Relaxed point defects in MgGeO3 (Cmcm)

Each is one defect in a periodic cell, named by the atoms that it adds and removes. Nearby atoms may have rearranged, and its site needn't be the most stable one. Unless it was free, the lattice is the bulk crystal's, which may come from another functional.

One interstitial Mg atom (Ge24Mg25O72, charge +2), loosely relaxed in r2SCAN:
121
Lattice="8.4284 0 -6.9308 8.4284 0 6.9308 0 -9.3411 -6.9308" pbc="T T T"
Ge 8.42 -9.335 -13.827
O 7.026 -8.099 -10.794
O 9.84 -8.104 -10.785
Ge 5.63 -9.334 -10.381
Ge 8.426 -9.319 -10.366
Ge 11.24 -9.324 -10.359
O 8.443 -5.895 -9.925
O 5.616 -8.565 -8.639
O 8.422 -8.551 -8.639
O 11.24 -8.55 -8.64
O 14.057 -8.549 -8.64
Mg 4.227 -7.089 -8.634
Mg 7.015 -7.093 -8.637
Mg 9.827 -7.103 -8.637
Mg 12.651 -7.103 -8.635
O 7.048 -3.881 -8.635
Mg 8.423 -2.411 -8.634
O 5.644 -5.908 -7.331
O 8.443 -5.893 -7.341
O 11.24 -5.88 -7.326
Ge 5.632 -9.336 -6.896
Ge 8.425 -9.32 -6.913
Ge 11.24 -9.324 -6.921
Ge 14.053 -9.32 -6.914
Ge 2.811 -9.227 -6.88
Ge 4.219 -4.703 -6.927
Ge 7.028 -4.665 -6.905
Ge 9.806 -4.721 -6.838
Ge 12.674 -4.721 -6.839
O 1.388 -8.081 -6.474
O 4.235 -8.082 -6.475
O 7.027 -8.099 -6.486
O 9.84 -8.103 -6.496
O 12.64 -8.103 -6.496
O 15.453 -8.1 -6.486
O 5.62 -3.443 -6.487
O 8.455 -3.446 -6.488
O 11.24 -3.608 -6.18
Mg 5.639 -6.932 -5.241
Mg 11.239 -6.916 -5.21
O 1.384 -5.504 -5.206
O 4.239 -5.504 -5.206
O 7.025 -5.447 -5.169
O 15.454 -5.448 -5.169
Mg 7.026 -2.233 -5.163
O 5.622 -0.772 -5.185
O 8.43 -0.773 -5.163
O 11.24 -0.793 -5.171
Mg 2.811 -6.916 -5.126
Mg 8.412 -6.931 -5.117
Mg 14.067 -6.931 -5.118
O 9.813 -5.504 -5.136
O 12.667 -5.504 -5.135
Mg 9.802 -2.225 -4.886
Mg 12.679 -2.226 -4.888
O 2.811 -3.61 -4.159
O 4.211 -8.103 -3.855
O 7.026 -8.098 -3.864
O 9.819 -8.083 -3.873
O 12.66 -8.083 -3.873
O 5.596 -3.449 -3.851
O 8.43 -3.443 -3.852
O 14.05 -3.444 -3.851
O 11.241 -3.433 -3.75
Ge 8.42 -9.334 -3.45
Ge 11.239 -9.234 -3.464
Ge 1.375 -4.725 -3.503
Ge 4.246 -4.726 -3.503
Ge 5.626 -9.317 -3.436
Ge 7.025 -4.669 -3.433
Ge 9.831 -4.705 -3.415
Ge 12.649 -4.706 -3.413
Ge 15.456 -4.669 -3.433
O 2.81 -5.881 -3.016
O 5.607 -5.893 -2.993
O 8.408 -5.91 -3.005
O 11.239 -5.918 -3.005
O 14.072 -5.91 -3.006
O 4.205 -1.178 -3.032
O 7.019 -1.227 -3.027
O 9.83 -1.225 -3.012
O 12.65 -1.225 -3.013
Mg 2.811 -2.444 -2.813
O 8.434 -8.565 -1.708
O 11.24 -8.513 -1.708
Mg 7.036 -7.093 -1.706
Mg 9.824 -7.089 -1.705
O 7.001 -3.88 -1.704
O 9.795 -3.914 -1.705
O 12.683 -3.914 -1.705
O 1.533 -3.727 -1.704
O 4.088 -3.727 -1.703
Mg 11.239 -2.486 -1.71
Mg 5.625 -2.41 -1.704
Mg 8.415 -2.425 -1.707
Mg 14.063 -2.426 -1.707
Mg 2.81 -2.441 -0.588
O 5.608 -5.893 -0.41
O 8.406 -5.908 -0.401
O 11.24 -5.916 -0.405
O 1.418 -1.175 -0.388
O 4.205 -1.175 -0.388
O 7.019 -1.226 -0.393
O 9.83 -1.226 -0.405
O 12.65 -1.226 -0.404
O 15.461 -1.225 -0.393
Ge 7.024 -4.664 0.026
Ge 9.831 -4.703 0.003
O 11.239 -3.433 0.341
O 5.596 -3.447 0.444
O 8.431 -3.443 0.444
Mg 9.804 -2.222 1.474
Mg 12.676 -2.222 1.477
Mg 8.412 -6.932 1.692
O 8.43 -0.771 1.746
Mg 7.027 -2.232 1.77
O 5.622 -0.772 1.767
O 11.24 -0.789 1.751
O 8.454 -3.449 3.08
O 7.031 -1.227 3.903
O 9.846 -1.178 3.899

One interstitial Ge atom (Ge25Mg24O72, charge +4), loosely relaxed in r2SCAN:
121
Lattice="8.4284 0 -6.9308 8.4284 0 6.9308 0 -9.3411 -6.9308" pbc="T T T"
Ge 9.926 -9.329 -12.355
O 9.939 -8.246 -10.896
O 7.078 -8.182 -10.745
O 8.425 -5.938 -10.008
O 5.565 -8.555 -8.609
O 8.45 -8.511 -8.587
O 11.223 -8.507 -8.577
Mg 7.004 -7.079 -8.645
Mg 12.651 -7.066 -8.634
Mg 9.83 -7.033 -8.472
O 5.627 -5.928 -7.37
O 8.438 -5.882 -7.364
O 11.219 -5.881 -7.369
Ge 4.219 -4.713 -6.959
Ge 7.026 -4.665 -6.965
Ge 9.833 -4.63 -6.978
Ge 8.456 -9.337 -6.866
Ge 11.213 -9.34 -6.873
Ge 13.952 -9.328 -6.891
O 5.626 -3.429 -6.566
O 8.446 -3.389 -6.559
O 4.081 -8.234 -6.472
O 7.034 -8.092 -6.472
O 9.826 -8.091 -6.486
O 12.591 -8.1 -6.476
O 15.335 -8.102 -6.463
O 11.231 -3.404 -6.541
O 1.068 -7.949 -6.439
Mg 11.216 -6.84 -5.252
Mg 7.019 -2.278 -5.312
Mg 13.977 -6.882 -5.244
Mg 8.453 -6.844 -5.215
O 1.398 -5.493 -5.209
O 4.263 -5.457 -5.224
O 7.047 -5.397 -5.231
O 9.834 -5.379 -5.226
O 12.623 -5.408 -5.231
O 15.409 -5.446 -5.221
O 5.628 -0.812 -5.18
Mg 5.705 -6.876 -5.126
Mg 2.897 -6.837 -5.084
Mg 16.757 -6.848 -5.065
Mg 9.854 -2.616 -5.115
O 11.282 -0.962 -4.961
O 8.465 -0.876 -5.028
O 9.825 -8.098 -3.971
O 7.004 -8.108 -3.916
O 12.681 -8.105 -3.922
O 2.802 -3.463 -3.939
O 5.604 -3.422 -3.92
O 8.441 -3.418 -3.884
O 11.238 -3.438 -3.864
O 14.05 -3.432 -3.906
O 4.212 -8.179 -3.832
Ge 11.223 -9.304 -3.585
Ge 8.439 -9.321 -3.539
Ge 1.397 -4.713 -3.497
Ge 4.236 -4.684 -3.5
Ge 9.833 -4.676 -3.455
Ge 12.64 -4.654 -3.499
Ge 15.433 -4.683 -3.492
Ge 7.032 -4.616 -3.506
Ge 5.592 -0.01 -3.455
Ge 8.329 -0.111 -3.202
Ge 11.367 -0.093 -3.184
O 2.821 -5.925 -3.082
O 5.639 -5.901 -3.1
O 8.424 -5.894 -3.106
O 11.236 -5.909 -3.092
O 14.04 -5.915 -3.089
O 4.138 -1.176 -3.007
O 6.937 -1.273 -2.94
O 12.743 -1.277 -2.91
O 9.832 -1.217 -2.88
Mg 2.825 -2.548 -2.101
O 8.425 -8.386 -1.873
O 11.206 -8.38 -1.9
Mg 6.963 -6.97 -1.905
Mg 12.681 -6.976 -1.887
Mg 9.816 -6.932 -1.855
O 1.4 -3.889 -1.784
O 4.216 -3.908 -1.779
O 7.018 -3.907 -1.757
O 15.442 -3.913 -1.766
O 5.641 -8.548 -1.704
O 9.831 -3.941 -1.727
O 12.644 -3.938 -1.749
Mg 5.636 -2.466 -1.744
Mg 14.026 -2.47 -1.723
Mg 8.439 -2.509 -1.562
Mg 11.234 -2.523 -1.588
O 5.58 -5.902 -0.455
O 8.388 -5.902 -0.475
O 4.349 -1.326 -0.455
Ge 3.138 -0.047 -0.544
O 11.232 -5.95 -0.431
O 7.087 -1.221 -0.378
O 9.839 -1.235 -0.367
O 12.609 -1.232 -0.375
O 15.477 -1.198 -0.417
Ge 8.18 -9.132 -0.318
O 1.512 -0.909 -0.232
Ge 4.203 -4.651 -0.038
Ge 7.005 -4.695 -0.03
Ge 9.821 -4.739 -0.004
Ge 5.722 -0.012 0.063
O 8.432 -3.466 0.403
O 11.238 -3.48 0.392
O 5.623 -3.439 0.382
Mg 9.836 -2.324 1.612
Mg 4.28 -2.337 1.683
Mg 7.043 -2.288 1.723
Mg 12.657 -2.293 1.67
O 11.222 -0.838 1.737
O 5.624 -0.815 1.758
O 8.458 -0.824 1.753
O 8.429 -3.455 3.021
Ge 5.661 -0.015 3.492
O 7.082 -1.203 3.914
O 9.84 -1.157 4.015
Mg 8.39 -2.496 4.973

One interstitial Ge atom (Ge25Mg24O72, charge +2), loosely relaxed in r2SCAN:
121
Lattice="8.4284 0 -6.9308 8.4284 0 6.9308 0 -9.3411 -6.9308" pbc="T T T"
O 9.879 -8.19 -10.808
O 7.043 -8.116 -10.815
Ge 5.625 -9.339 -10.414
O 8.435 -5.925 -9.966
O 5.602 -8.565 -8.67
O 8.444 -8.555 -8.651
O 14.033 -8.555 -8.651
O 7.034 -3.91 -8.661
O 11.238 -8.545 -8.626
Mg 7.04 -7.119 -8.592
Mg 9.821 -7.081 -8.568
Mg 12.656 -7.081 -8.569
O 5.653 -5.911 -7.383
O 8.453 -5.9 -7.347
O 11.24 -5.784 -7.314
Ge 2.81 -8.506 -7.099
Ge 8.459 -9.338 -6.92
Ge 11.239 -9.339 -6.924
Ge 14.02 -9.337 -6.92
Ge 4.218 -4.762 -6.924
Ge 7.015 -4.69 -6.926
Ge 9.792 -4.596 -6.941
O 7.059 -8.123 -6.514
O 9.854 -8.086 -6.525
O 12.624 -8.086 -6.525
O 15.42 -8.122 -6.513
O 1.211 -7.995 -6.467
O 4.41 -7.996 -6.467
O 5.588 -3.47 -6.51
O 8.371 -3.478 -6.457
O 11.239 -3.26 -6.51
Mg 11.24 -6.83 -5.323
Mg 7.004 -2.243 -5.303
Mg 5.654 -6.945 -5.178
Mg 8.445 -6.89 -5.231
Mg 14.034 -6.89 -5.23
O 1.407 -5.51 -5.181
O 4.215 -5.51 -5.181
O 7.01 -5.47 -5.19
O 15.469 -5.469 -5.19
O 9.84 -5.385 -5.212
O 12.639 -5.385 -5.212
O 5.604 -0.788 -5.194
O 8.441 -0.801 -5.175
O 11.238 -1.116 -4.989
Mg 2.81 -6.883 -4.77
Mg 9.704 -2.301 -4.723
Mg 12.772 -2.301 -4.72
O 9.795 -8.08 -3.954
O 12.682 -8.08 -3.954
O 2.811 -3.499 -3.972
O 4.168 -8.191 -3.877
O 7.006 -8.117 -3.886
O 5.614 -3.446 -3.883
O 8.411 -3.458 -3.829
O 11.239 -3.454 -3.826
O 14.067 -3.459 -3.829
Ge 11.238 -9.269 -3.575
Ge 8.423 -9.34 -3.483
Ge 1.375 -4.699 -3.475
Ge 4.247 -4.7 -3.475
Ge 7.02 -4.69 -3.461
Ge 9.831 -4.686 -3.456
Ge 12.647 -4.686 -3.456
Ge 15.46 -4.689 -3.461
Ge 8.409 -0.002 -3.43
Ge 11.237 -0.059 -3.347
O 8.424 -5.919 -3.082
O 11.239 -5.904 -3.098
O 14.054 -5.918 -3.082
O 4.16 -1.17 -3.067
O 2.81 -5.903 -2.998
O 5.615 -5.926 -3.036
O 6.998 -1.231 -3.03
O 9.792 -1.256 -2.942
O 12.684 -1.256 -2.942
Mg 2.811 -2.499 -2.306
Mg 9.731 -7.011 -2.017
Mg 12.746 -7.011 -2.017
O 11.238 -8.258 -1.92
Mg 5.655 -2.446 -1.858
O 1.422 -3.861 -1.759
O 4.199 -3.862 -1.759
O 8.446 -8.566 -1.739
Mg 7.009 -7.119 -1.661
O 9.833 -3.953 -1.717
O 12.644 -3.953 -1.716
O 7.014 -3.91 -1.73
Mg 8.434 -2.465 -1.63
Mg 11.239 -2.511 -1.575
Mg 14.043 -2.465 -1.628
O 8.397 -5.911 -0.453
O 1.107 -1.446 -0.507
O 4.512 -1.446 -0.507
O 11.239 -6.003 -0.434
O 5.597 -5.901 -0.417
O 7.101 -1.24 -0.399
O 9.856 -1.249 -0.387
O 12.622 -1.248 -0.387
O 15.376 -1.241 -0.399
Ge 9.832 -4.762 0.006
Ge 7.036 -4.69 0.005
Ge 4.259 -4.596 -0.011
Ge 5.676 -0.037 -0.005
Ge 16.8 -0.037 -0.005
Ge 2.809 -1.343 0.153
O 8.462 -3.47 0.421
O 11.239 -3.516 0.394
O 5.68 -3.478 0.473
Mg 9.826 -2.266 1.621
Mg 12.651 -2.265 1.624
Mg 7.046 -2.243 1.628
O 8.446 -0.788 1.737
O 11.239 -0.789 1.705
Mg 8.396 -6.944 1.753
O 5.608 -0.802 1.756
O 8.436 -3.445 3.048
Ge 5.64 -0.002 3.5
O 7.05 -1.232 3.901
O 9.889 -1.17 3.865
Mg 8.394 -2.447 5.072

One interstitial Ge atom (Ge25Mg24O72, charge +3, atomic moments summing to 0.8 μB), loosely relaxed in r2SCAN:
121
Lattice="8.4284 0 -6.9308 8.4284 0 6.9308 0 -9.3411 -6.9308" pbc="T T T"
Mg 8.387 -6.935 -12.038
O 9.879 -8.178 -10.768
O 7.045 -8.125 -10.818
O 8.433 -5.922 -9.97
O 5.599 -8.562 -8.673
O 7.03 -3.912 -8.664
O 8.438 -8.569 -8.648
O 14.039 -8.569 -8.648
O 11.238 -8.543 -8.607
Mg 7.033 -7.121 -8.585
Mg 9.81 -7.086 -8.555
Mg 12.666 -7.086 -8.555
O 5.665 -5.927 -7.379
O 8.462 -5.89 -7.346
O 11.239 -5.764 -7.303
Ge 2.811 -8.112 -7.081
Ge 4.251 -4.793 -6.916
Ge 7.024 -4.686 -6.93
Ge 9.8 -4.578 -6.941
O 7.073 -8.122 -6.514
O 9.854 -8.099 -6.524
O 12.624 -8.099 -6.524
O 15.405 -8.123 -6.514
O 5.588 -3.479 -6.513
O 8.382 -3.444 -6.484
O 11.239 -3.209 -6.499
O 1.184 -8.033 -6.389
O 4.437 -8.034 -6.389
Mg 11.239 -6.827 -5.354
Mg 8.444 -6.889 -5.279
Mg 14.034 -6.888 -5.279
Mg 7.019 -2.248 -5.278
O 1.417 -5.529 -5.173
O 4.205 -5.529 -5.173
O 7.017 -5.457 -5.196
O 9.84 -5.375 -5.215
O 12.638 -5.374 -5.215
O 5.613 -0.799 -5.205
O 8.451 -0.807 -5.179
Mg 5.663 -6.935 -5.109
O 11.239 -1.031 -5.028
Mg 9.729 -2.297 -4.735
Mg 12.749 -2.297 -4.735
Mg 2.81 -6.87 -4.634
O 9.807 -8.107 -3.965
O 12.671 -8.107 -3.965
O 2.811 -3.496 -3.975
O 7.003 -8.125 -3.887
O 5.616 -3.447 -3.888
O 4.169 -8.178 -3.837
O 8.42 -3.452 -3.832
O 14.057 -3.452 -3.831
O 11.238 -3.446 -3.821
Ge 11.239 -9.315 -3.604
Ge 1.372 -4.684 -3.463
Ge 4.249 -4.684 -3.463
Ge 7.022 -4.683 -3.465
Ge 9.83 -4.685 -3.463
Ge 12.647 -4.685 -3.463
Ge 15.458 -4.683 -3.464
Ge 5.636 -0.017 -3.492
Ge 8.411 -0.01 -3.429
Ge 11.238 -0.047 -3.317
O 8.42 -5.918 -3.099
O 11.239 -5.922 -3.106
O 14.058 -5.918 -3.099
O 4.169 -1.19 -3.087
O 2.81 -5.872 -2.951
O 5.616 -5.922 -3.039
O 9.808 -1.259 -2.955
O 12.668 -1.26 -2.956
O 7.004 -1.242 -3.034
Mg 2.81 -2.497 -2.294
Mg 9.726 -7.066 -2.176
Mg 12.751 -7.066 -2.176
O 11.238 -8.336 -1.894
O 1.416 -3.839 -1.753
O 4.204 -3.839 -1.752
Mg 5.664 -2.435 -1.81
Mg 16.813 -2.435 -1.81
O 8.449 -8.563 -1.743
Mg 7.016 -7.121 -1.654
O 9.84 -3.994 -1.712
O 12.637 -3.994 -1.712
O 7.018 -3.913 -1.733
Mg 8.444 -2.481 -1.634
Mg 11.239 -2.542 -1.568
Mg 14.033 -2.481 -1.634
O 1.184 -1.333 -0.537
O 4.437 -1.334 -0.536
O 11.239 -6.159 -0.429
O 5.588 -5.89 -0.415
O 8.385 -5.927 -0.449
O 9.854 -1.269 -0.397
O 12.624 -1.269 -0.397
O 7.073 -1.246 -0.407
O 15.404 -1.247 -0.407
Ge 9.798 -4.792 0.015
Ge 7.027 -4.687 0.001
Ge 4.251 -4.579 -0.01
Ge 5.69 -0.013 0.005
Ge 8.458 -0.012 0.005
Ge 11.239 -0.013 0.005
Ge 14.02 -0.012 0.005
Ge 16.788 -0.014 0.004
Ge 2.81 -1.268 0.16
O 11.239 -3.606 0.376
O 8.462 -3.478 0.418
O 5.667 -3.445 0.447
Mg 9.811 -2.28 1.632
Mg 12.668 -2.28 1.632
O 7.033 -5.457 1.736
Mg 7.031 -2.248 1.653
O 8.437 -0.799 1.726
O 11.24 -0.824 1.686
O 5.599 -0.807 1.752
O 8.434 -3.446 3.043
Ge 8.412 -0.016 3.438
Ge 5.637 -0.011 3.501
O 9.88 -1.189 3.843
O 7.045 -1.242 3.897

O in place of one Mg atom (Ge24Mg23O73, charge -2), loosely relaxed in r2SCAN:
120
Lattice="8.4284 0 -6.9308 8.4284 0 6.9308 0 -9.3411 -6.9308" pbc="T T T"
O 7.047 -8.175 -10.758
O 9.869 -8.269 -10.744
Ge 5.593 -9.306 -10.431
O 8.349 -5.82 -9.931
Mg 9.833 -7.149 -8.793
O 2.81 -8.593 -8.676
O 5.601 -8.551 -8.671
O 8.413 -8.574 -8.654
O 11.238 -8.593 -8.655
O 14.029 -8.55 -8.66
Mg 7.013 -7.093 -8.689
Mg 8.376 -2.407 -8.655
O 9.787 -3.865 -8.613
Mg 12.634 -7.114 -8.511
O 11.232 -5.91 -7.367
O 5.564 -5.915 -7.319
O 8.399 -5.912 -7.347
Ge 5.603 -9.336 -6.938
Ge 8.408 -9.335 -6.931
Ge 14.021 -9.306 -6.899
Ge 6.984 -4.684 -6.923
Ge 9.814 -4.707 -6.908
Ge 12.631 -4.668 -6.914
Ge 8.43 -0.055 -6.939
O 1.441 -8.269 -6.588
O 15.475 -8.174 -6.574
O 4.188 -8.147 -6.506
O 6.997 -8.105 -6.507
O 9.802 -8.13 -6.508
O 12.577 -8.143 -6.537
O 5.566 -3.464 -6.489
O 8.394 -3.477 -6.484
O 11.195 -3.448 -6.515
Mg 2.822 -7.124 -5.2
Mg 5.601 -6.913 -5.2
Mg 8.468 -6.944 -5.199
Mg 11.487 -6.926 -5.2
Mg 16.076 -6.946 -5.2
O 1.074 -6.449 -5.2
O 4.113 -5.496 -5.2
O 7.009 -5.483 -5.2
O 9.863 -5.509 -5.2
O 12.628 -5.345 -5.2
Mg 7.006 -2.26 -5.2
Mg 9.827 -2.296 -5.201
O 11.241 -0.861 -5.2
O 8.425 -0.838 -5.2
O 4.188 -8.147 -3.894
O 6.997 -8.104 -3.893
O 9.802 -8.13 -3.893
O 12.577 -8.144 -3.862
O 5.566 -3.465 -3.912
O 8.394 -3.478 -3.916
O 2.773 -3.409 -3.854
O 11.196 -3.448 -3.885
O 13.992 -3.364 -3.847
Ge 5.603 -9.335 -3.462
Ge 8.409 -9.335 -3.469
Ge 4.149 -4.692 -3.471
Ge 6.984 -4.685 -3.477
Ge 9.814 -4.707 -3.492
Ge 12.631 -4.668 -3.486
Ge 15.383 -4.606 -3.45
Ge 8.431 -0.054 -3.461
Ge 1.326 -4.6 -3.366
Ge 11.234 -0.083 -3.44
O 2.698 -5.877 -3.058
O 5.564 -5.915 -3.081
O 8.4 -5.913 -3.053
O 6.996 -1.263 -3.053
O 4.21 -1.245 -3.06
O 11.233 -5.91 -3.032
O 14.03 -5.841 -2.974
O 9.81 -1.328 -3.015
O 12.637 -1.252 -3.02
Mg 12.634 -7.114 -1.889
O 6.971 -3.852 -1.773
O 9.788 -3.865 -1.787
Mg 5.561 -2.411 -1.794
O 8.413 -8.574 -1.746
Mg 7.013 -7.093 -1.71
O 4.166 -3.892 -1.745
O 12.594 -3.892 -1.724
O 15.4 -3.852 -1.696
Mg 2.771 -2.437 -1.75
Mg 8.377 -2.408 -1.746
Mg 11.199 -2.437 -1.721
Mg 13.989 -2.411 -1.675
Mg 9.833 -7.149 -1.608
O 5.602 -5.841 -0.495
O 8.349 -5.82 -0.469
O 1.381 -1.327 -0.454
O 4.209 -1.253 -0.45
O 11.127 -5.877 -0.41
O 15.424 -1.262 -0.415
O 6.998 -1.206 -0.434
O 9.813 -1.237 -0.419
O 12.639 -1.245 -0.41
Ge 9.755 -4.601 -0.104
Ge 12.578 -4.691 0.001
Ge 6.955 -4.605 -0.019
Ge 2.806 -0.084 -0.029
Ge 11.208 -0.016 0.002
O 8.377 -3.334 0.333
O 5.563 -3.364 0.378
O 11.201 -3.409 0.385
O 6.965 -5.188 1.73
O 9.705 -5.033 1.73
Mg 4.219 -2.287 1.731
Mg 7.003 -2.25 1.731
Mg 9.802 -2.25 1.73
Mg 12.627 -2.249 1.732
O 5.599 -0.79 1.731
O 8.399 -0.788 1.731
O 11.213 -0.812 1.731
O 14.036 -0.784 1.731
O 8.376 -3.334 3.129
Ge 11.208 -0.016 3.459
O 6.998 -1.206 3.895
O 9.814 -1.237 3.881

O in place of one Mg atom (Ge24Mg23O73, charge -4), loosely relaxed in r2SCAN:
120
Lattice="8.4284 0 -6.9308 8.4284 0 6.9308 0 -9.3411 -6.9308" pbc="T T T"
O 8.421 -7.367 -12.135
Ge 8.428 -8.557 -10.781
O 6.68 -8.103 -10.718
O 10.175 -8.097 -10.722
O 8.428 -5.839 -9.884
O 8.427 -8.469 -8.838
O 2.833 -8.61 -8.701
O 14.018 -8.612 -8.701
Mg 4.214 -7.164 -8.682
Mg 12.639 -7.165 -8.663
O 5.591 -8.611 -8.632
O 11.26 -8.611 -8.634
Mg 6.972 -7.099 -8.628
Mg 9.881 -7.097 -8.63
O 7.045 -3.864 -8.625
O 9.814 -3.865 -8.625
Mg 8.429 -2.256 -8.305
O 5.609 -5.934 -7.349
O 8.43 -5.893 -7.301
O 11.251 -5.934 -7.347
Ge 7.009 -4.672 -6.913
Ge 9.851 -4.671 -6.913
O 1.742 -8.102 -6.617
O 15.106 -8.103 -6.616
O 4.298 -8.171 -6.522
O 12.552 -8.174 -6.526
O 7.068 -8.117 -6.543
O 9.785 -8.117 -6.543
O 5.568 -3.512 -6.483
O 11.292 -3.513 -6.481
O 8.43 -3.436 -6.466
Mg 5.493 -6.958 -5.199
Mg 11.369 -6.958 -5.205
Mg 2.437 -6.86 -5.209
Mg 8.431 -6.937 -5.197
Mg 14.435 -6.859 -5.201
O 4.123 -5.514 -5.199
O 6.988 -5.495 -5.199
O 9.874 -5.495 -5.199
O 12.739 -5.513 -5.199
Mg 7.021 -2.094 -5.197
Mg 9.83 -2.092 -5.199
O 8.426 -0.579 -5.198
O 4.3 -8.172 -3.878
O 12.554 -8.172 -3.878
O 7.068 -8.117 -3.859
O 9.785 -8.117 -3.86
O 5.566 -3.515 -3.918
O 11.292 -3.513 -3.916
O 8.43 -3.437 -3.932
O 2.814 -3.41 -3.849
O 14.044 -3.409 -3.849
Ge 4.178 -4.705 -3.467
Ge 7.008 -4.672 -3.485
Ge 9.851 -4.673 -3.484
Ge 12.681 -4.704 -3.469
Ge 1.367 -4.63 -3.456
Ge 15.494 -4.627 -3.454
Ge 5.548 -0.12 -3.426
Ge 11.305 -0.114 -3.429
O 8.429 -5.893 -3.097
O 6.841 -1.382 -3.083
O 10.013 -1.378 -3.086
O 2.778 -5.873 -3.013
O 5.608 -5.935 -3.048
O 11.252 -5.935 -3.047
O 14.082 -5.874 -3.017
O 4.118 -1.301 -3.034
O 12.732 -1.301 -3.035
Mg 8.429 -2.254 -2.097
Mg 6.97 -7.099 -1.77
Mg 9.881 -7.098 -1.759
O 7.044 -3.864 -1.774
O 9.814 -3.864 -1.774
O 4.216 -3.917 -1.734
O 12.644 -3.919 -1.734
Mg 2.803 -2.453 -1.73
Mg 5.628 -2.452 -1.735
Mg 11.233 -2.454 -1.748
Mg 14.054 -2.453 -1.728
O 8.425 -8.471 -1.566
O 5.654 -5.873 -0.451
O 8.431 -5.837 -0.514
O 7.057 -1.213 -0.465
O 9.794 -1.214 -0.467
O 11.205 -5.874 -0.449
O 1.583 -1.378 -0.386
O 15.274 -1.377 -0.384
O 4.305 -1.301 -0.438
O 12.548 -1.301 -0.44
Ge 4.253 -4.703 0.001
Ge 12.607 -4.704 0.001
Ge 7.067 -4.628 -0.014
Ge 9.795 -4.627 -0.012
Ge 2.878 -0.116 -0.046
Ge 13.974 -0.118 -0.045
Ge 5.648 -0.032 0
Ge 8.427 -0.02 -0.038
Ge 11.201 -0.035 -0.002
Ge 8.423 -8.568 0.379
O 5.617 -3.408 0.38
O 8.43 -3.37 0.398
O 11.243 -3.41 0.383
O 6.989 -5.194 1.732
O 9.87 -5.201 1.732
Mg 4.259 -2.296 1.733
Mg 7.062 -2.3 1.73
Mg 9.79 -2.298 1.738
Mg 12.592 -2.298 1.734
O 2.916 -0.823 1.729
O 5.687 -0.832 1.73
O 8.426 -0.788 1.732
O 11.166 -0.832 1.729
O 13.936 -0.825 1.729
O 8.43 -3.371 3.067
Ge 5.65 -0.033 3.46
Ge 8.426 -0.018 3.503
Ge 11.202 -0.032 3.46
O 7.057 -1.214 3.927
O 9.795 -1.214 3.925

O in place of one Mg atom (Ge24Mg23O73, charge -1, atomic moments summing to 0.9 μB), loosely relaxed in r2SCAN:
120
Lattice="8.4284 0 -6.9308 8.4284 0 6.9308 0 -9.3411 -6.9308" pbc="T T T"
O 7.015 -8.177 -10.743
O 9.842 -8.218 -10.733
Ge 5.57 -9.322 -10.425
O 8.377 -5.839 -9.956
O 5.584 -8.563 -8.666
O 8.398 -8.577 -8.653
O 11.22 -8.589 -8.661
O 14.012 -8.562 -8.665
Mg 6.991 -7.102 -8.676
Mg 9.814 -7.14 -8.706
O 9.804 -3.853 -8.598
Mg 8.39 -2.398 -8.646
Mg 12.622 -7.116 -8.52
O 8.42 -5.906 -7.359
O 11.241 -5.904 -7.368
O 5.586 -5.916 -7.324
Ge 5.597 -9.338 -6.936
Ge 13.999 -9.322 -6.907
Ge 7.002 -4.683 -6.922
Ge 9.829 -4.696 -6.896
Ge 12.645 -4.666 -6.912
Ge 8.406 -0.041 -6.943
O 1.415 -8.218 -6.598
O 15.444 -8.176 -6.588
O 12.563 -8.154 -6.543
O 4.183 -8.134 -6.507
O 6.993 -8.108 -6.509
O 9.792 -8.132 -6.514
O 5.579 -3.465 -6.492
O 8.406 -3.469 -6.483
O 11.209 -3.437 -6.513
Mg 2.88 -7.074 -5.201
Mg 8.49 -6.951 -5.2
Mg 15.906 -6.957 -5.199
Mg 5.638 -6.916 -5.2
Mg 11.503 -6.925 -5.2
O 1.011 -6.543 -5.201
O 4.149 -5.493 -5.2
O 7.036 -5.483 -5.201
O 9.877 -5.509 -5.2
O 12.645 -5.344 -5.2
Mg 7 -2.253 -5.2
Mg 9.814 -2.268 -5.201
O 8.41 -0.807 -5.2
O 11.224 -0.822 -5.2
O 12.563 -8.153 -3.857
O 4.182 -8.134 -3.894
O 6.992 -8.109 -3.892
O 9.792 -8.132 -3.887
O 5.578 -3.466 -3.908
O 8.405 -3.469 -3.918
O 2.766 -3.442 -3.875
O 11.209 -3.437 -3.888
O 14.004 -3.36 -3.841
Ge 5.596 -9.338 -3.464
Ge 4.172 -4.694 -3.467
Ge 7.002 -4.684 -3.479
Ge 9.828 -4.697 -3.504
Ge 12.645 -4.666 -3.488
Ge 8.405 -0.042 -3.457
Ge 15.397 -4.6 -3.445
Ge 11.232 -0.055 -3.446
Ge 1.349 -4.597 -3.331
O 2.711 -5.891 -3.071
O 5.585 -5.916 -3.076
O 4.193 -1.26 -3.053
O 6.987 -1.265 -3.054
O 8.42 -5.907 -3.041
O 11.241 -5.904 -3.032
O 14.049 -5.844 -2.983
O 9.805 -1.292 -3.038
O 12.624 -1.246 -3.031
Mg 12.622 -7.116 -1.881
O 6.997 -3.856 -1.77
O 9.804 -3.852 -1.803
Mg 5.576 -2.419 -1.784
Mg 8.389 -2.399 -1.756
Mg 11.22 -2.423 -1.756
O 8.398 -8.576 -1.747
O 11.221 -8.589 -1.739
Mg 6.991 -7.102 -1.724
Mg 9.814 -7.14 -1.694
O 4.174 -3.895 -1.747
O 12.602 -3.894 -1.722
O 15.425 -3.856 -1.7
Mg 2.792 -2.423 -1.714
Mg 14.005 -2.418 -1.684
O 5.621 -5.843 -0.486
O 11.14 -5.891 -0.397
O 8.377 -5.839 -0.443
O 1.377 -1.292 -0.431
O 12.621 -1.258 -0.416
O 15.416 -1.264 -0.415
O 4.196 -1.246 -0.439
O 6.994 -1.217 -0.429
O 9.804 -1.243 -0.431
Ge 9.778 -4.597 -0.139
Ge 12.601 -4.693 -0.002
Ge 6.968 -4.6 -0.025
Ge 2.804 -0.056 -0.024
Ge 8.399 -0.003 0.001
Ge 11.193 -0.025 0.002
O 8.412 -3.36 0.347
O 5.575 -3.36 0.373
O 11.195 -3.442 0.406
O 6.982 -5.161 1.731
O 9.718 -5.146 1.731
Mg 4.199 -2.275 1.731
Mg 9.791 -2.255 1.731
Mg 12.621 -2.254 1.731
Mg 6.985 -2.25 1.732
O 5.587 -0.786 1.731
O 8.392 -0.795 1.731
O 11.201 -0.821 1.731
O 14.021 -0.788 1.731
O 8.412 -3.36 3.115
Ge 8.399 -0.003 3.461
Ge 11.193 -0.025 3.459
O 6.994 -1.217 3.891
O 9.805 -1.243 3.892
